Relaxed surfaces of Na2C12Ba4H7 (P-6m2)

Miller indices refer to the conventional cell with roughly a = 4.3 Å, c = 22.0 Å. A slab's termination, or an adsorbate's site, needn't be the most stable one. Unless it was free, the lattice is the bulk crystal's, which may come from another functional.

A (0001) slab (4 Ba, 12 C, 7 H and 2 Na atoms), relaxed in r2SCAN+rVV10 with the first 10 atoms held:
25
Lattice="4.3224 0 0 -2.1612 3.7433 0 0 0 35.3128" pbc="T T F"
Ba 0 2.496 12.761
H 2.161 1.248 13.276
H 0 0 14.536
Ba 2.161 1.248 15.948
H 0 2.496 16.523
H 2.161 1.248 18.76
Na 0 2.496 18.76
H 0 2.496 20.997
Ba 2.161 1.248 21.572
H 0 0 22.984
Na 0 0 7.601
C 1.441 0.001 10.082
C 2.881 0.001 10.082
C 0.721 1.248 10.082
C 3.601 1.248 10.082
C 1.441 2.495 10.082
C 2.881 2.495 10.082
H 2.161 1.248 24.26
Ba 0 2.496 24.729
C 1.441 0 27.428
C 2.881 0 27.428
C -0.721 1.248 27.428
C 0.721 1.248 27.428
C -1.44 2.495 27.428
C 1.44 2.495 27.428

A (10-11) slab (12 Ba, 36 C, 21 H and 6 Na atoms), relaxed in r2SCAN+rVV10 with the first 28 atoms held:
75
Lattice="4.3224 0 0 2.1612 22.0404 0 0 0 27.8228" pbc="T T F"
Ba 4.322 3.942 12.038
C 2.883 18.806 12.067
C 5.762 18.806 12.067
H 2.161 14.229 12.545
H 4.322 7.65 12.677
C 0.721 1.116 12.817
C 3.601 1.116 12.817
Na 4.322 9.855 13.057
C 3.603 18.594 13.297
C 5.042 18.594 13.297
H 2.161 4.238 13.356
H 4.322 12.059 13.437
Na 2.161 20.769 13.672
Ba 2.161 6.872 13.809
C 1.442 0.904 14.046
C 2.881 0.904 14.046
Ba 4.322 15.767 14.076
H 2.161 9.643 14.287
C 2.882 18.382 14.528
C 5.763 18.382 14.528
H 4.322 5.268 14.799
Ba 2.161 12.414 14.765
H 2.161 15.047 15.218
C 0.72 0.692 15.278
C 3.602 0.692 15.278
Ba 2.161 3.307 15.727
C 3.601 18.17 15.756
C 5.044 18.17 15.756
Ba 2.161 4.17 7.796
C 0.68 1.996 7.979
C 3.642 1.996 7.979
Na 4.322 21.083 8.501
H 2.161 8.301 8.825
C 1.438 1.585 9.133
C 2.884 1.585 9.133
H 4.322 4.873 9.383
Na 2.161 10.501 9.432
H 2.161 13.006 9.557
C 2.834 19.431 9.685
C 5.81 19.431 9.685
Ba 4.322 7.457 10.069
Ba 2.161 16.673 10.084
C 0.718 1.411 10.367
C 3.604 1.411 10.367
H 4.322 10.343 10.445
C 3.608 19.088 10.849
C 5.036 19.088 10.849
Ba 4.322 13.057 11.082
H 4.322 15.748 11.141
H 2.161 5.915 11.204
C 1.448 1.277 11.591
C 2.874 1.277 11.591
H 4.322 13.501 16.19
H 2.161 7.035 16.344
C 1.446 0.303 16.458
C 2.876 0.303 16.458
Na 2.161 9.164 16.796
H 4.322 3.609 16.869
H 2.161 11.302 17.048
C 2.875 18.068 16.98
C 5.769 18.068 16.98
Ba 4.322 6.059 17.65
C 2.819 21.875 17.554
C 5.825 21.875 17.554
H 2.161 4.857 17.943
H 4.322 8.973 17.923
Ba 2.161 15.245 18.133
C 3.611 18.018 18.218
C 5.034 18.018 18.218
Ba 4.322 11.834 18.555
H 4.322 14.404 18.926
Na 4.322 20.454 19.164
H 2.161 12.874 19.28
C 2.812 18.118 19.393
C 5.833 18.118 19.393

A (0001) slab (8 Ba, 24 C, 14 H and 4 Na atoms), relaxed in r2SCAN+rVV10:
50
Lattice="4.3224 0 0 0 7.4865 0 0 0 37.5202" pbc="T T F"
Na 0 0.001 7.759
C 0.722 1.25 10.103
C 3.601 1.25 10.103
C 1.441 2.497 10.095
C 2.881 2.497 10.095
C 0.721 3.741 10.095
C 3.601 3.741 10.095
C 1.441 4.984 10.091
C 2.881 4.984 10.091
C 0.721 6.231 10.099
C 3.602 6.231 10.099
C 1.442 7.484 10.098
C 2.88 7.484 10.098
Ba 0 2.494 12.788
Ba 2.161 6.238 12.777
H 2.161 1.249 13.279
H 0 4.99 13.279
H 0 0.003 14.524
H 2.161 3.748 14.525
Ba 2.161 1.25 15.961
Ba 0 4.995 15.96
H 0 2.499 16.519
H 2.161 6.242 16.514
H 2.161 1.254 18.762
Na 0 2.5 18.76
H 0 4.997 18.759
Na 2.161 6.243 18.76
H 0 2.499 21.006
H 2.161 6.242 21.001
Ba 2.161 1.252 21.56
Ba 0 4.993 21.559
H 0 0.005 22.995
H 2.161 3.747 22.996
H 2.161 1.247 24.242
H 0 4.992 24.242
Ba 0 2.495 24.743
Ba 2.161 6.237 24.733
C 0.72 1.241 27.429
C 3.602 1.241 27.429
C 1.441 2.488 27.421
C 2.882 2.488 27.421
C 0.719 3.741 27.422
C 3.604 3.741 27.422
C 1.44 4.993 27.417
C 2.883 4.993 27.417
C 0.72 6.24 27.425
C 3.603 6.24 27.425
C 1.44 7.484 27.425
C 2.882 7.484 27.425
Na 2.161 3.744 29.761

A (10-15) slab (16 Ba, 48 C, 28 H and 8 Na atoms), relaxed in r2SCAN+rVV10 with the first 39 atoms held:
100
Lattice="4.3224 0 0 2.1612 28.6718 0 0 0 27.0301" pbc="T T F"
H 4.322 6.54 11.467
C 3.603 12.339 11.522
C 5.042 12.339 11.522
C 1.442 18.127 11.568
C 2.881 18.127 11.568
H 2.161 23.925 11.624
Ba 4.322 25.809 11.6
Ba 4.322 3.841 12.436
Na 4.322 0.082 12.491
C 1.441 11.523 12.469
C 2.882 11.523 12.469
C 3.602 17.311 12.515
C 5.043 17.311 12.515
H 2.161 21.341 12.692
Na 2.161 14.011 12.963
C 3.601 10.71 13.413
C 5.044 10.71 13.413
H 4.322 27.939 13.436
C 1.44 16.498 13.459
C 2.883 16.498 13.459
Ba 2.161 7.07 13.571
H 4.322 24.616 13.866
H 4.322 1.777 13.951
H 4.322 5.866 14.18
Ba 2.161 19.322 14.246
H 2.161 4.096 14.303
C 1.442 9.895 14.358
C 2.881 9.895 14.358
C 3.603 15.683 14.404
C 5.042 15.683 14.404
Ba 2.161 23.365 14.436
H 4.322 21.481 14.46
Ba 2.161 1.398 15.272
C 0.72 9.08 15.304
C 3.602 9.08 15.304
Na 4.322 26.31 15.327
C 1.441 14.868 15.35
C 2.882 14.868 15.35
H 4.322 18.898 15.527
Ba 2.161 12.396 7.931
H 2.161 1.072 8.156
H 4.322 11.223 8.386
Ba 2.161 23.11 8.464
Na 4.322 17.007 8.809
Ba 2.161 28.358 8.792
H 2.161 8.962 8.903
H 4.322 26.734 8.873
C 1.489 15.028 8.969
C 2.833 15.028 8.969
C 3.617 20.859 9.046
C 5.028 20.859 9.046
H 4.322 4.792 9.238
Na 2.161 2.658 9.642
Ba 2.161 6.341 9.667
C 3.608 14.141 9.798
C 5.037 14.141 9.798
C 2.895 19.845 9.758
C 5.749 19.845 9.758
H 4.322 23.801 9.805
Ba 4.322 9.611 10.548
C 1.443 13.228 10.644
C 2.88 13.228 10.644
C 3.598 18.959 10.64
C 5.047 18.959 10.64
H 4.322 1.631 10.669
H 2.161 27.15 11.068
H 2.161 4.312 11.205
H 2.161 8.322 11.35
Ba 4.322 21.914 11.557
Na 4.322 11.467 15.852
H 2.161 26.023 16.204
C 1.444 8.31 16.264
C 2.878 8.31 16.264
C 3.602 14.056 16.284
C 5.042 14.056 16.284
H 4.322 23.601 16.335
Ba 4.322 4.506 16.662
H 2.161 22.128 16.7
H 4.322 1.348 16.784
H 4.322 27.971 16.892
H 2.161 3.296 17.017
H 2.161 19.228 17.093
Ba 4.322 21.009 17.129
C 0.714 7.549 17.24
C 3.608 7.549 17.24
C 1.442 13.226 17.216
C 2.881 13.226 17.216
Ba 4.322 16.918 17.252
Na 2.161 24.194 17.667
C 3.603 12.337 18.075
C 5.042 12.337 18.075
Ba 2.161 27.899 18.148
C 1.451 6.787 18.223
C 2.872 6.787 18.223
H 2.161 16.5 18.359
C 1.503 11.367 18.754
C 2.82 11.367 18.754
C 0.647 6.06 19.146
C 3.676 6.06 19.146
Na 2.161 9.083 19.438

A (10-18) slab (20 Ba, 60 C, 35 H and 10 Na atoms), relaxed in r2SCAN+rVV10 with the first 42 atoms held:
125
Lattice="4.3224 0 0 0 36.9938 0 0 0 26.5173" pbc="T T F"
H 2.161 35.1 11.247
H 2.161 7.386 11.291
H 2.161 16.667 11.335
Ba 0 12.068 11.37
C 0.719 29.2 11.613
C 3.603 29.2 11.613
C 1.44 21.558 11.702
C 2.883 21.558 11.702
Na 0 24.873 12.024
C 1.441 28.188 12.346
C 2.882 28.188 12.346
Ba 2.161 32.777 12.296
H 0 9.71 12.369
C 0.719 20.548 12.434
C 3.603 20.548 12.434
Na 2.161 5.366 12.756
H 0 34.83 13
H 0 1.023 13.144
C 0.721 27.18 13.078
C 3.601 27.18 13.078
H 2.161 11.887 13.245
Ba 2.161 14.949 13.217
C 1.441 19.536 13.168
C 2.882 19.536 13.168
H 0 32.07 13.445
Ba 2.161 36.669 13.411
H 0 4.356 13.489
H 0 13.636 13.533
Ba 2.161 9.037 13.568
C 1.442 26.17 13.81
C 2.881 26.17 13.81
C 0.721 18.527 13.9
C 3.601 18.527 13.9
Na 2.161 21.843 14.222
C 0.72 25.158 14.544
C 3.602 25.158 14.544
Ba 0 29.747 14.493
H 2.161 6.68 14.567
C 1.442 17.517 14.632
C 2.881 17.517 14.632
Na 0 2.336 14.954
H 2.161 31.8 15.198
Ba 2.161 36.779 7.347
C 1.468 34.446 8.344
C 2.855 34.446 8.344
H 0 0.821 8.53
Na 2.161 10.93 8.562
H 0 16.413 8.648
C 0.663 26.86 8.607
C 3.659 26.86 8.607
Na 2.161 28.846 8.583
H 0 7.212 8.661
H 0 4.256 8.792
H 0 19.986 8.837
Ba 2.161 21.037 8.812
C 0.726 33.306 8.81
C 3.596 33.306 8.81
Ba 2.161 5.802 8.975
C 1.441 25.754 9.053
C 2.881 25.754 9.053
H 0 10.435 9.246
Ba 2.161 15.272 9.197
C 1.441 32.213 9.406
C 2.881 32.213 9.406
H 2.161 18.624 9.53
C 0.723 24.645 9.593
C 3.6 24.645 9.593
H 2.161 12.73 9.991
C 0.719 31.173 10.103
C 3.604 31.173 10.103
C 1.446 23.589 10.264
C 2.876 23.589 10.264
Ba 0 35.831 10.289
Na 0 8.469 10.445
H 2.161 0.816 10.729
Ba 0 18.094 10.805
Ba 0 2.629 10.862
H 2.161 4.106 10.92
C 1.443 30.186 10.854
C 2.879 30.186 10.854
C 0.715 22.568 10.973
C 3.608 22.568 10.973
H 0 14.829 11.088
H 2.161 34.725 14.989
H 0 8.984 15.275
Ba 0 11.829 15.264
C 1.443 24.152 15.274
C 2.88 24.152 15.274
C 0.717 16.516 15.373
C 3.605 16.516 15.373
Ba 0 33.653 15.523
H 0 36.412 15.476
H 2.161 10.612 15.625
H 2.161 1.707 15.731
H 2.161 28.949 15.671
C 0.714 23.142 15.985
C 3.609 23.142 15.985
C 1.441 15.515 16.11
C 2.881 15.515 16.11
Ba 0 6.33 16.16
C 1.438 22.083 16.637
C 2.885 22.083 16.637
Na 2.161 36.504 16.711
H 0 3.615 16.848
C 0.721 14.47 16.797
C 3.601 14.47 16.797
H 0 31.413 16.793
Ba 2.161 26.626 16.928
C 0.716 20.976 17.172
C 3.606 20.976 17.172
H 2.161 5.444 17.37
C 1.425 13.395 17.441
C 2.897 13.395 17.441
H 0 28.825 17.475
Na 0 17.9 17.582
C 1.503 19.872 17.614
C 2.819 19.872 17.614
Ba 2.161 30.564 17.653
H 0 25.89 17.868
Ba 2.161 3.054 17.994
Ba 2.161 9.787 17.995
H 0 8.198 18.136
C 0.709 12.312 18.083
C 3.613 12.312 18.083
Na 2.161 12.778 19.976

A (10-12) slab (12 Ba, 36 C, 21 H and 6 Na atoms), relaxed in r2SCAN+rVV10 with the first 30 atoms held:
75
Lattice="4.3224 0 0 0 22.9743 0 0 0 27.6056" pbc="T T F"
C 1.442 22.622 11.707
C 2.881 22.622 11.707
Na 0 8.641 12.168
Ba 2.161 5.576 12.431
H 2.161 13.041 12.365
C 1.44 17.635 12.628
C 2.883 17.635 12.628
H 0 10.756 12.897
C 0.72 22.215 12.888
C 3.602 22.215 12.888
H 0 3.834 13.151
H 2.161 8.234 13.348
Ba 2.161 1.749 13.752
C 0.719 17.228 13.807
C 3.603 17.228 13.807
Ba 0 14.313 14.123
C 1.44 21.809 14.066
C 2.883 21.809 14.066
Ba 2.161 10.893 14.264
Na 2.161 19.315 14.527
H 2.161 5.306 14.978
C 1.441 16.821 14.989
C 2.882 16.821 14.989
H 0 1.83 15.099
H 2.161 13.419 15.135
C 0.719 21.402 15.246
C 3.603 21.402 15.246
Na 2.161 7.421 15.707
H 0 11.821 15.904
Ba 0 4.356 15.97
H 2.161 8.111 7.649
Na 2.161 10.259 8.146
Ba 0 7.289 8.788
H 0 10.183 8.782
H 2.161 5.285 9.371
H 2.161 13.118 9.354
C 1.493 0.737 9.514
C 2.829 0.737 9.514
Na 0 20.552 9.623
Ba 0 3.032 9.96
Ba 2.161 15.776 10.346
C 1.49 18.667 10.397
C 2.832 18.667 10.397
C 0.718 0.105 10.549
C 3.605 0.105 10.549
Ba 0 12.164 10.687
H 0 6.585 11.321
H 0 14.794 11.349
H 2.161 3.106 11.527
C 0.713 18.104 11.47
C 3.609 18.104 11.47
C 0.716 16.49 16.175
C 3.607 16.49 16.175
H 2.161 9.455 16.373
C 1.443 20.925 16.403
C 2.879 20.925 16.403
H 2.161 2.769 16.455
H 0 6.979 16.764
C 1.447 16.203 17.37
C 2.876 16.203 17.37
Ba 0 0.498 17.477
C 0.714 20.359 17.51
C 3.608 20.359 17.51
Ba 0 9.792 17.927
Ba 2.161 13.213 18.041
C 1.503 19.752 18.536
C 2.819 19.752 18.536
H 2.161 0.692 18.646
C 0.712 15.952 18.581
C 3.611 15.952 18.581
H 0 12.252 18.712
H 2.161 10.695 18.803
C 1.51 15.851 19.758
C 2.812 15.851 19.758
Na 0 18.156 19.972

A (11-21) slab (20 Ba, 60 C, 35 H and 10 Na atoms), relaxed in r2SCAN+rVV10 with the first 44 atoms held:
125
Lattice="7.4865 0 0 3.7433 21.8275 0 0 0 26.0715" pbc="T T F"
Na 6.239 10.593 11.126
H 8.734 10.593 11.126
H 6.239 12.819 11.347
C 4.992 19.274 11.265
C 7.487 19.274 11.267
C 9.981 19.274 11.266
Ba 8.734 13.391 11.404
H 3.743 14.796 11.544
C 1.248 1.84 11.702
C 3.744 1.84 11.704
C 6.238 1.84 11.703
H 8.734 16.05 11.669
Ba 6.239 16.563 11.72
Na 3.743 21.4 12.201
Ba 2.496 4.409 12.682
H 4.991 4.922 12.733
C 4.992 19.132 12.7
C 7.487 19.132 12.698
C 9.981 19.132 12.699
H 7.487 6.175 12.858
Ba 4.991 7.581 12.998
C 1.248 1.697 13.138
C 3.744 1.697 13.136
C 6.238 1.697 13.136
H 2.496 8.153 13.055
Na 2.496 10.379 13.276
H 4.991 10.379 13.276
C 3.744 19.06 13.417
C 6.238 19.06 13.416
C 8.735 19.06 13.415
H 2.496 12.605 13.498
Ba 4.991 13.177 13.555
H 7.487 14.582 13.695
H 4.991 15.836 13.819
C 2.494 1.626 13.853
C 4.992 1.626 13.852
C 7.487 1.626 13.854
Ba 9.982 16.349 13.87
Na 7.487 21.186 14.352
Ba 6.239 4.195 14.833
C 3.744 18.918 14.849
C 6.238 18.918 14.85
H 1.248 4.708 14.884
C 8.735 18.918 14.851
Na 2.825 0.214 7.542
Na 7.084 0.202 7.49
Ba 2.147 4.236 7.81
H 4.34 5.713 8.153
C 9.981 19.982 8.458
C 7.482 20.067 8.496
C 4.992 20.165 8.522
Ba 5.04 8.081 8.611
H 2.546 8.83 8.619
H 7.244 6.625 8.71
C 1.253 2.006 8.841
C 6.238 2.165 8.824
C 3.724 2.253 8.864
H 4.999 10.916 9.113
H 2.571 13.125 9.1
C 8.73 19.767 9.145
Na 2.653 10.898 9.176
C 3.742 19.787 9.153
C 6.238 19.836 9.174
Ba 5.106 13.736 9.261
Ba 9.69 16.994 9.298
H 4.609 16.212 9.38
C 7.481 2.004 9.539
C 4.987 2.064 9.536
C 2.494 2.017 9.574
H 7.389 15.074 9.698
Ba 6.015 4.674 10.077
H 1.343 5.017 10.369
Ba 1.323 7.65 10.609
C 3.744 19.373 10.559
C 6.238 19.41 10.57
C 8.73 19.411 10.569
H 3.944 6.739 10.724
H 6.289 8.442 10.821
C 2.495 1.886 11.011
C 4.987 1.879 10.99
C 7.484 1.908 10.996
H 3.95 6.265 15.004
C 2.493 1.444 15.276
C 4.996 1.442 15.284
C 7.484 1.405 15.271
Ba 1.36 7.23 15.254
H 6.332 7.909 15.279
Na 6.333 10.126 15.407
H 8.812 10.067 15.454
C 9.981 18.864 15.541
C 4.986 18.882 15.556
C 7.484 18.858 15.563
H 6.287 12.272 15.695
H 3.945 13.963 15.829
C 1.242 1.273 15.956
C 6.242 1.299 15.984
C 3.74 1.358 15.983
Ba 8.801 13.137 16.001
H 8.71 15.683 16.008
Ba 6.102 16.1 16.512
H 7.393 5.588 16.919
H 4.476 4.578 17.026
C 7.481 18.697 17.019
C 9.979 18.673 16.972
C 4.991 18.755 17.012
Ba 5.137 7.008 17.321
C 1.246 0.929 17.37
C 3.736 1.108 17.429
C 6.25 1.063 17.436
Na 2.637 9.826 17.417
H 4.973 9.828 17.38
Ba 2.149 3.636 17.477
H 2.594 7.592 17.57
C 8.735 18.496 17.675
C 3.73 18.613 17.694
C 6.23 18.629 17.742
H 7.133 14.047 17.797
Ba 4.975 12.673 17.911
H 2.492 11.878 17.979
C 7.494 0.762 18.085
C 2.484 0.86 18.111
C 4.988 1.107 18.092
H 4.247 15.089 18.422
Na 5.112 20.668 19.048
Ba 10.05 16.967 19.334

A (11-20) slab (20 Ba, 60 C, 35 H and 10 Na atoms), relaxed in r2SCAN+rVV10 with the first 50 atoms held:
125
Lattice="7.4865 0 0 0 21.7202 0 0 0 26.6059" pbc="T T F"
C 1.248 2.207 11.501
C 3.744 2.207 11.503
C 6.238 2.207 11.502
C 1.248 19.513 11.501
C 3.744 19.513 11.503
C 6.238 19.513 11.502
Na 0 0 12.222
Ba 2.496 4.861 12.222
H 4.991 5.376 12.222
H 0 6.636 12.222
Ba 4.991 8.048 12.222
H 2.496 8.623 12.222
Na 2.496 10.86 12.222
H 4.991 10.86 12.222
H 2.496 13.097 12.222
Ba 4.991 13.672 12.222
H 0 15.084 12.222
H 4.991 16.344 12.222
Ba 2.496 16.86 12.222
C 1.248 2.207 12.944
C 3.744 2.207 12.942
C 6.238 2.207 12.943
C 1.248 19.513 12.944
C 3.744 19.513 12.942
C 6.238 19.513 12.943
C 0.001 2.207 13.664
C 2.494 2.207 13.663
C 4.992 2.207 13.662
C 0.001 19.513 13.664
C 2.494 19.513 13.663
C 4.992 19.513 13.662
Na 3.743 0 14.384
Ba 6.239 4.861 14.384
H 1.248 5.376 14.384
H 3.743 6.636 14.384
Ba 1.248 8.048 14.384
H 6.239 8.623 14.384
H 1.248 10.86 14.384
Na 6.239 10.86 14.384
H 6.239 13.097 14.384
Ba 1.248 13.672 14.384
H 3.743 15.084 14.384
H 1.248 16.344 14.384
Ba 6.239 16.86 14.384
C 0.001 2.207 15.103
C 2.494 2.207 15.104
C 4.992 2.207 15.105
C 0.001 19.513 15.103
C 2.494 19.513 15.104
C 4.992 19.513 15.105
Na 2.778 0 7.334
Na 7.115 0 7.353
C 1.246 1.74 8.648
C 6.238 1.914 8.621
C 6.238 19.806 8.621
C 1.246 19.98 8.648
C 3.735 1.822 8.652
C 3.735 19.898 8.652
C 4.986 2 9.335
C 7.484 1.997 9.34
C 4.986 19.721 9.335
C 7.484 19.724 9.34
C 2.491 1.944 9.351
C 2.491 19.776 9.351
Ba 5.958 4.709 9.756
Ba 5.958 17.012 9.756
H 0.877 5.484 9.932
H 0.877 16.236 9.932
Ba 1.373 7.953 10.044
H 6.343 8.644 9.994
H 6.343 13.076 9.994
Ba 1.373 13.767 10.044
H 1.321 10.86 10.169
Na 6.466 10.86 10.268
H 3.652 6.566 10.361
H 3.652 15.154 10.361
C 0 2.193 10.789
C 2.495 2.156 10.795
C 4.987 2.151 10.794
C 0 19.527 10.789
C 2.495 19.565 10.795
C 4.987 19.57 10.794
C 1.243 2.168 15.809
C 3.741 2.189 15.818
C 6.238 2.181 15.796
C 3.741 19.532 15.818
C 6.238 19.539 15.796
C 1.243 19.552 15.809
H 0.189 6.99 16.543
Na 2.621 10.86 16.496
H 5.045 10.86 16.521
H 0.189 14.73 16.543
H 4.993 5.249 16.618
H 2.545 8.685 16.594
H 2.545 13.035 16.594
H 4.993 16.471 16.618
Ba 5.047 7.802 16.792
Ba 5.047 13.918 16.792
Ba 2.355 4.813 17.015
Ba 2.355 16.907 17.015
C 6.235 2.185 17.24
C 6.235 19.535 17.24
C 1.247 2.127 17.27
C 3.739 2.168 17.281
C 1.247 19.594 17.27
C 3.739 19.552 17.281
C 2.489 2.153 18.006
C 7.472 2.172 17.966
C 4.992 2.266 17.959
C 4.992 19.455 17.959
C 7.472 19.548 17.966
C 2.489 19.567 18.006
H 3.4 6.707 18.516
H 1.182 10.86 18.471
Na 6.304 10.86 18.474
H 3.4 15.013 18.516
Ba 1.236 8.072 18.744
Ba 1.236 13.649 18.744
Na 1.475 0 18.921
H 6.218 8.776 18.917
H 6.218 12.945 18.917
H 0.56 5.608 19
H 0.56 16.113 19
Ba 6.266 3.748 19.667
Ba 6.266 17.973 19.667

A (11-22) slab (20 Ba, 60 C, 35 H and 10 Na atoms), relaxed in r2SCAN+rVV10 with the first 43 atoms held:
125
Lattice="7.4865 0 0 0 22.1461 0 0 0 26.1233" pbc="T T F"
C 0.001 1.603 11.156
C 2.494 1.603 11.157
C 4.992 1.602 11.158
Ba 2.496 16.535 11.191
H 3.743 6.087 11.315
Ba 1.248 7.471 11.59
H 6.239 8.036 11.703
C 1.248 1.462 11.863
C 3.744 1.462 11.864
C 6.238 1.462 11.864
H 1.248 10.229 12.139
Na 6.239 10.229 12.139
Na 0 21.303 12.139
C 1.248 18.997 12.416
C 3.744 18.997 12.414
C 6.238 18.997 12.415
H 6.239 12.423 12.576
Ba 1.248 12.987 12.688
H 3.743 14.372 12.964
Ba 2.496 3.924 13.088
C 0.001 18.856 13.122
C 2.494 18.856 13.122
C 4.992 18.857 13.12
H 4.991 4.429 13.188
H 1.248 15.608 13.21
C 1.248 1.181 13.278
C 3.744 1.181 13.276
C 6.238 1.181 13.277
Ba 6.239 16.114 13.31
H 0 5.665 13.434
Ba 4.991 7.05 13.71
H 2.496 7.614 13.822
C 0.001 1.04 13.984
C 2.494 1.04 13.983
C 4.992 1.04 13.982
Na 2.496 9.808 14.259
H 4.991 9.808 14.259
Na 3.743 20.881 14.259
C 0.001 18.575 14.534
C 2.494 18.575 14.534
C 4.992 18.575 14.536
H 2.496 12.002 14.695
Ba 4.991 12.566 14.808
Na 2.83 0.373 7.539
Na 7.105 0.354 7.487
Na 6.505 11.531 7.905
H 6.353 13.769 8.039
H 1.112 11.587 8.098
C 6.235 20.412 8.328
Ba 2.167 4.394 8.388
Ba 1.477 14.171 8.389
C 3.735 20.486 8.366
C 1.247 20.565 8.396
H 4.495 5.616 8.608
Ba 5.94 17.441 8.685
C 1.253 2 9.029
C 6.238 2.114 9.034
H 3.715 15.457 8.994
H 0.828 16.553 8.968
C 4.983 20.143 8.993
C 7.484 20.134 8.993
C 2.493 20.177 9.015
C 3.731 2.224 9.085
H 7.291 6.575 9.439
Ba 4.992 7.871 9.454
H 5.221 10.779 9.555
C 4.988 1.946 9.734
C 7.483 1.88 9.724
H 2.57 8.607 9.667
C 2.496 1.912 9.755
Na 2.349 10.724 9.776
H 2.643 12.935 10.318
C 0 19.536 10.332
Ba 5.152 13.64 10.428
C 2.493 19.584 10.35
C 4.983 19.612 10.359
Ba 6.069 4.461 10.57
H 0.259 14.551 10.769
H 1.252 4.788 10.95
H 5.167 16.25 10.969
C 1.251 19.334 11.017
C 3.739 19.381 11.029
C 6.233 19.355 11.02
H 0.173 13.609 14.98
C 1.241 18.447 15.233
C 3.74 18.437 15.235
C 6.238 18.442 15.213
Ba 6.188 3.519 15.266
C 2.491 0.711 15.38
C 4.995 0.707 15.387
C 7.484 0.673 15.37
H 1.37 3.833 15.442
H 5.072 15.171 15.465
H 3.941 5.493 15.592
Ba 2.372 15.521 15.882
C 1.241 0.468 16.036
C 3.737 0.545 16.074
C 6.242 0.485 16.066
Ba 1.362 6.486 16.07
H 6.237 7.178 16.138
H 1.104 9.315 16.106
Na 6.3 9.411 16.144
C 6.233 18.033 16.596
C 1.239 18.083 16.651
C 3.733 18.094 16.655
H 6.277 11.439 16.806
H 3.517 13.396 16.929
Ba 1.301 12.02 16.961
C 4.987 17.791 17.271
C 7.463 17.762 17.287
H 4.602 3.51 17.365
H 7.257 4.716 17.376
C 2.485 17.881 17.356
C 1.246 22.092 17.394
C 3.731 0.112 17.479
C 6.25 0.066 17.476
H 0.772 14.345 17.688
Ba 2.187 2.725 17.756
Ba 5.017 5.843 17.982
C 4.988 0.021 18.128
C 0.009 21.821 18.077
C 2.481 21.894 18.111
H 2.529 5.439 18.23
Ba 6.047 15.647 18.269
Na 1.334 19.791 18.887
